Relaxed structures: Fm-3m NaCl(100) on Im-3 IrP3(100)

4 cells of NaCl(100) on 1 of IrP3(100), with [01-1] along [001]; the film is strained by +2.1% and +2.1% in the plane and −0.6% along its normal. The learned potential PET-MAD placed the film on the substrate, for up to three pairs of terminations. DFT then relaxed up to 6 Å on each side of the interface, with the rest of the substrate held and the rest of the film rigid, and the same atoms of each slab alone.

The interface (28 Cl, 24 Ir, 28 Na and 72 P atoms), relaxed in r2SCAN+rVV10:
152
Lattice="8.0195 0 0 0 8.0195 0 0 0 56" pbc="T T F"
P 8.014 2.872 6.894
P 8.017 5.144 6.888
P 2.932 0 7.556
P 5.08 0.001 7.556
P 4.004 2.99 7.804
P 4.005 5.03 7.807
Ir 1.95 2.015 8.327
Ir 6.06 2.014 8.329
Ir 1.949 6.005 8.327
Ir 6.061 6.006 8.329
P 8.017 1.093 9.163
P 1.126 4.01 9.197
P 6.882 4.009 9.197
P 8.016 6.927 9.159
P 2.884 1.181 10.269
P 5.126 1.181 10.271
P 2.885 6.838 10.27
P 5.126 6.838 10.272
P 1.169 4.01 11.421
P 6.849 4.011 11.421
P 0.001 1.115 11.487
P 0 6.907 11.488
Ir 2.005 2.005 12.291
Ir 6.015 2.005 12.291
Ir 2.005 6.015 12.291
Ir 6.015 6.015 12.291
P 4.01 2.895 13.128
P 4.01 5.125 13.128
P 2.841 0 13.181
P 5.178 0 13.181
P 1.115 2.841 14.296
P 6.904 2.841 14.296
P 1.115 5.178 14.296
P 6.904 5.178 14.296
P 2.841 0 15.411
P 5.178 0 15.411
P 4.01 2.895 15.465
P 4.01 5.125 15.465
Ir 2.005 2.005 16.301
Ir 6.015 2.005 16.301
Ir 2.005 6.015 16.301
Ir 6.015 6.015 16.301
P 0 1.115 17.137
P 0 6.904 17.137
P 1.169 4.01 17.191
P 6.851 4.01 17.191
P 2.895 1.169 18.306
P 5.125 1.169 18.306
P 2.895 6.851 18.306
P 5.125 6.851 18.306
P 1.169 4.01 19.421
P 6.851 4.01 19.421
P 0 1.115 19.474
P 0 6.904 19.474
Ir 2.005 2.005 20.311
Ir 6.015 2.005 20.311
Ir 2.005 6.015 20.311
Ir 6.015 6.015 20.311
P 4.01 2.895 21.147
P 4.01 5.125 21.147
P 2.841 0 21.2
P 5.178 0 21.2
P 1.115 2.841 22.316
P 6.904 2.841 22.316
P 1.115 5.178 22.316
P 6.904 5.178 22.316
P 2.841 0 23.431
P 5.178 0 23.431
P 4.01 2.895 23.484
P 4.01 5.125 23.484
Ir 2.005 2.005 24.32
Ir 6.015 2.005 24.32
Ir 2.005 6.015 24.32
Ir 6.015 6.015 24.32
P 0 1.114 25.132
P 0 6.905 25.131
P 1.167 4.01 25.184
P 6.852 4.01 25.184
P 2.886 1.174 26.354
P 5.134 1.174 26.354
P 2.886 6.845 26.354
P 5.134 6.845 26.354
P 1.135 4.01 27.418
P 6.885 4.009 27.418
P 0 1.096 27.453
P 0 6.923 27.453
Ir 1.943 2.012 28.318
Ir 6.077 2.012 28.318
Ir 1.943 6.007 28.318
Ir 6.077 6.007 28.317
P 4.01 2.998 28.882
P 4.01 5.021 28.882
P 2.929 -0.001 29.129
P 5.091 -0.001 29.13
P 0.001 2.922 29.718
P 0.001 5.097 29.719
Na 4.027 2.01 32.541
Cl 2.042 3.998 32.549
Na 4.027 5.985 32.541
Cl 2.021 8.008 32.478
Cl 6.034 8.008 32.477
Na 0.018 1.981 32.627
Cl 6.009 3.998 32.552
Na 0.018 6.015 32.629
Cl 0.018 1.985 35.326
Cl 4.028 1.983 35.302
Na 2.033 3.998 35.296
Na 6.022 3.998 35.298
Cl 0.018 6.01 35.326
Cl 4.028 6.012 35.302
Na 2.033 8.008 35.283
Na 6.023 8.008 35.282
Na 0.018 1.993 38.07
Na 4.028 1.993 38.07
Cl 2.023 3.998 38.07
Cl 6.032 3.998 38.07
Na 0.018 6.003 38.07
Na 4.028 6.003 38.07
Cl 2.023 8.008 38.07
Cl 6.032 8.008 38.07
Cl 0.018 1.993 40.828
Cl 4.028 1.993 40.828
Na 2.023 3.998 40.828
Na 6.032 3.998 40.828
Cl 0.018 6.003 40.828
Cl 4.028 6.003 40.828
Na 2.023 8.008 40.828
Na 6.032 8.008 40.828
Na 0.018 1.993 43.586
Na 4.028 1.993 43.586
Cl 2.023 3.998 43.586
Cl 6.032 3.998 43.586
Na 0.018 6.003 43.586
Na 4.028 6.003 43.586
Cl 2.023 8.008 43.586
Cl 6.032 8.008 43.586
Cl 0.018 1.992 46.333
Cl 4.028 1.992 46.333
Cl 0.018 6.001 46.333
Cl 4.028 6.001 46.333
Na 2.035 4.003 46.364
Na 6.044 4.003 46.364
Na 2.035 8.013 46.364
Na 6.044 8.013 46.364
Na 0.021 1.992 49.052
Na 4.031 1.992 49.052
Na 0.021 6.002 49.052
Na 4.031 6.002 49.052
Cl 2.025 3.995 49.153
Cl 6.035 3.995 49.153
Cl 2.025 8.005 49.153
Cl 6.035 8.005 49.153

The strained slab of Fm-3m NaCl(100) alone (28 Cl and 28 Na atoms), relaxed in r2SCAN+rVV10:
56
Lattice="8.0195 0 0 0 8.0195 0 0 0 30.24" pbc="T T F"
Cl 2.03 3.998 6.801
Cl 6.04 4.001 6.794
Cl 2.031 8.009 6.794
Cl 6.04 8.01 6.802
Na 0.03 2.004 6.897
Na 4.04 1.99 6.901
Na 0.025 6.009 6.898
Na 4.037 6.007 6.905
Cl 0.022 1.997 9.612
Cl 4.033 1.992 9.614
Na 2.03 3.997 9.578
Na 6.036 3.999 9.576
Cl 0.022 6.005 9.615
Cl 4.03 6.002 9.613
Na 2.025 8.006 9.577
Na 6.038 8.008 9.578
Na 0.022 1.996 12.363
Na 4.032 1.996 12.363
Cl 2.027 4.001 12.363
Cl 6.037 4.001 12.363
Na 0.022 6.005 12.363
Na 4.032 6.005 12.363
Cl 2.027 8.01 12.363
Cl 6.037 8.01 12.363
Cl 0.022 1.996 15.121
Cl 4.032 1.996 15.121
Na 2.027 4.001 15.121
Na 6.037 4.001 15.121
Cl 0.022 6.005 15.121
Cl 4.032 6.005 15.121
Na 2.027 8.01 15.121
Na 6.037 8.01 15.121
Na 0.022 1.996 17.879
Na 4.032 1.996 17.879
Cl 2.027 4.001 17.879
Cl 6.037 4.001 17.879
Na 0.022 6.005 17.879
Na 4.032 6.005 17.879
Cl 2.027 8.01 17.879
Cl 6.037 8.01 17.879
Cl 0.023 1.994 20.626
Cl 4.033 1.994 20.626
Cl 0.023 6.004 20.626
Cl 4.033 6.004 20.626
Na 2.039 4.006 20.657
Na 6.049 4.006 20.657
Na 2.039 8.015 20.657
Na 6.049 8.015 20.657
Na 0.026 1.994 23.345
Na 4.035 1.994 23.345
Na 0.026 6.004 23.345
Na 4.035 6.004 23.345
Cl 2.03 3.997 23.446
Cl 6.039 3.997 23.446
Cl 2.03 8.007 23.446
Cl 6.039 8.007 23.446
